Relaxed crystal structures

LuCuB5O10 (Ibam), relaxed in r2SCAN:
{"group": "Ibam", "cell": {"a": 6.175, "b": 8.477, "c": 12.595}, "sites": [["Lu", "4a", 0, 0, 0.25], ["Cu", "4c", 0, 0, 0], ["B", "4b", 0.5, 0, 0.25], ["B", "16k", 0.1175, 0.3078, 0.0993], ["O", "8j", 0.1486, 0.3747, 0], ["O", "16k", 0.064, 0.1553, 0.112], ["O", "16k", 0.151, 0.4052, 0.1863]]}

Fe3BO6 (Pnma), relaxed in r2SCAN:
{"group": "Pbnm", "cell": {"a": 4.471, "b": 10.003, "c": 8.503}, "sites": [["Fe", "8d", 0.9788, 0.6286, 0.436], ["Fe", "4c", 0.9721, 0.9129, 0.25], ["B", "4c", 0.4099, 0.7165, 0.25], ["O", "4c", 0.7306, 0.7176, 0.25], ["O", "4c", 0.274, 0.5798, 0.25], ["O", "8d", 0.2658, 0.785, 0.1112], ["O", "8d", 0.7354, 0.9651, 0.083]]}

K2Fe2O(BO3)2 (P321), relaxed in r2SCAN:
{"group": "P321", "cell": {"a": 8.781, "c": 8.518}, "sites": [["K", "3e", 0.3225, 0, 0], ["K", "3f", 0.3492, 0, 0.5], ["Fe", "2c", 0, 0, 0.2889], ["Fe", "2d", "1/3", "2/3", 0.1928], ["Fe", "2d", "2/3", "1/3", 0.2311], ["B", "6g", 0.3353, 0.3342, 0.2581], ["O", "6g", 0.1607, 0.2298, 0.22], ["O", "6g", 0.4125, 0.5143, 0.2581], ["O", "6g", 0.4358, 0.2597, 0.2971], ["O", "1b", 0, 0, 0.5], ["O", "2d", "1/3", "2/3", 0.9808]]}

Sr2FeO2(BO3) (Pnma), relaxed in r2SCAN:
{"group": "Pnma", "cell": {"a": 5.585, "b": 13.804, "c": 5.616}, "sites": [["Sr", "8d", 0.4864, 0.1262, -0.0098], ["Fe", "4a", 0, 0, 0], ["B", "4c", 0.9571, 0.25, 0.9846], ["O", "8d", 0.2554, 0.9903, 0.2448], ["O", "8d", 0.0346, 0.1619, 0.0776], ["O", "4c", 0.7825, 0.25, 0.8134]]}

Fe3BO6 (P63/m), relaxed in r2SCAN:
{"group": "P6_3/m", "cell": {"a": 8.832, "c": 3.057}, "sites": [["Fe", "6h", 0.3482, 0.0267, 0.25], ["B", "2c", "1/3", "2/3", 0.25], ["O", "6h", 0.4474, 0.8461, 0.25], ["O", "6h", 0.3097, 0.2128, 0.25]]}

Fe3BO6 (P63/m), relaxed in HSE06:
{"group": "P6_3/m", "cell": {"a": 8.835, "c": 3.076}, "sites": [["Fe", "6h", 0.3476, 0.0256, 0.25], ["B", "2c", "1/3", "2/3", 0.25], ["O", "6h", 0.4477, 0.8456, 0.25], ["O", "6h", 0.3102, 0.2141, 0.25]]}

Fe3BO6 (Pnma), relaxed in HSE06:
{"group": "Pbnm", "cell": {"a": 4.464, "b": 10.032, "c": 8.523}, "sites": [["Fe", "8d", 0.9803, 0.6287, 0.4356], ["Fe", "4c", 0.9726, 0.913, 0.25], ["B", "4c", 0.4093, 0.7172, 0.25], ["O", "4c", 0.731, 0.7184, 0.25], ["O", "4c", 0.2749, 0.5811, 0.25], ["O", "8d", 0.2651, 0.785, 0.1119], ["O", "8d", 0.7329, 0.9653, 0.0828]]}

Fe3Al3O6(BO3)2 (P21/m), relaxed in r2SCAN:
{"group": "P2_1/m", "cell": {"a": 8.635, "b": 2.989, "c": 17.271, "beta": 119.68}, "sites": [["Fe", "2e", 0.0326, 0.25, 0.179], ["Fe", "2e", 0.3192, 0.25, 0.9851], ["Fe", "2e", 0.64, 0.25, 0.8331], ["Al", "2e", 0.0045, 0.25, 0.6626], ["Al", "2e", 0.3276, 0.25, 0.4947], ["Al", "2e", 0.6741, 0.25, 0.3436], ["B", "2e", 0.6815, 0.25, 0.1749], ["B", "2e", 0.6549, 0.25, 0.6605], ["O", "2e", 0.2203, 0.25, 0.1594], ["O", "2e", 0.0909, 0.25, 0.8927], ["O", "2e", 0.6835, 0.25, 0.9482], ["O", "2e", 0.1999, 0.25, 0.6501], ["O", "2e", 0.1093, 0.25, 0.3983], ["O", "2e", 0.6903, 0.25, 0.4507], ["O", "2e", 0.8636, 0.25, 0.2337], ["O", "2e", 0.6117, 0.25, 0.0834], ["O", "2e", 0.5685, 0.25, 0.2107], ["O", "2e", 0.8391, 0.25, 0.7162], ["O", "2e", 0.5894, 0.25, 0.5691], ["O", "2e", 0.5376, 0.25, 0.6933]]}

Fe3Ga3O6(BO3)2 (P21/m), relaxed in r2SCAN:
{"group": "P2_1/m", "cell": {"a": 8.734, "b": 3.085, "c": 17.468, "beta": 120.02}, "sites": [["Fe", "2e", 0.0249, 0.25, 0.1739], ["Fe", "2e", 0.3226, 0.25, 0.9883], ["Fe", "2e", 0.65, 0.25, 0.8363], ["Ga", "2e", 0.0053, 0.25, 0.6672], ["Ga", "2e", 0.3288, 0.25, 0.4966], ["Ga", "2e", 0.6686, 0.25, 0.338], ["B", "2e", 0.6737, 0.25, 0.1693], ["B", "2e", 0.6599, 0.25, 0.6644], ["O", "2e", 0.2144, 0.25, 0.156], ["O", "2e", 0.0957, 0.25, 0.8945], ["O", "2e", 0.6869, 0.25, 0.9495], ["O", "2e", 0.2034, 0.25, 0.6538], ["O", "2e", 0.1067, 0.25, 0.3963], ["O", "2e", 0.6932, 0.25, 0.4496], ["O", "2e", 0.8547, 0.25, 0.2264], ["O", "2e", 0.6042, 0.25, 0.0784], ["O", "2e", 0.5592, 0.25, 0.2034], ["O", "2e", 0.8427, 0.25, 0.7213], ["O", "2e", 0.5935, 0.25, 0.5736], ["O", "2e", 0.5467, 0.25, 0.6984]]}

Co3Fe3O6(BO3)2 (P21/m), relaxed in r2SCAN:
{"group": "P2_1/m", "cell": {"a": 8.742, "b": 3.059, "c": 17.48, "beta": 120.04}, "sites": [["Fe", "2e", 0.0277, 0.25, 0.1757], ["Fe", "2e", 0.3213, 0.25, 0.9871], ["Fe", "2e", 0.6482, 0.25, 0.8365], ["Co", "2e", 0.0262, 0.25, 0.6731], ["Co", "2e", 0.3231, 0.25, 0.4862], ["Co", "2e", 0.6541, 0.25, 0.3415], ["B", "2e", 0.6722, 0.25, 0.1695], ["B", "2e", 0.6612, 0.25, 0.6641], ["O", "2e", 0.2154, 0.25, 0.1567], ["O", "2e", 0.0948, 0.25, 0.8933], ["O", "2e", 0.688, 0.25, 0.95], ["O", "2e", 0.2029, 0.25, 0.6523], ["O", "2e", 0.1058, 0.25, 0.3971], ["O", "2e", 0.693, 0.25, 0.4501], ["O", "2e", 0.8534, 0.25, 0.2268], ["O", "2e", 0.6041, 0.25, 0.0787], ["O", "2e", 0.559, 0.25, 0.2037], ["O", "2e", 0.8429, 0.25, 0.7206], ["O", "2e", 0.5936, 0.25, 0.5734], ["O", "2e", 0.5471, 0.25, 0.6976]]}

Ni2FeO2(BO3) (Pbam), relaxed in r2SCAN:
{"group": "Pbam", "cell": {"a": 9.166, "b": 12.244, "c": 2.99}, "sites": [["Ni", "2a", 0, 0, 0], ["Ni", "2d", 0, 0.5, 0.5], ["Ni", "4g", 0.0006, 0.283, 0], ["Fe", "4h", 0.2379, 0.1132, 0.5], ["B", "4h", 0.2746, 0.3593, 0.5], ["O", "4h", 0.8509, 0.0432, 0.5], ["O", "4g", 0.3844, 0.0761, 0], ["O", "4h", 0.6245, 0.1412, 0.5], ["O", "4g", 0.1056, 0.1449, 0], ["O", "4h", 0.8499, 0.2383, 0.5]]}
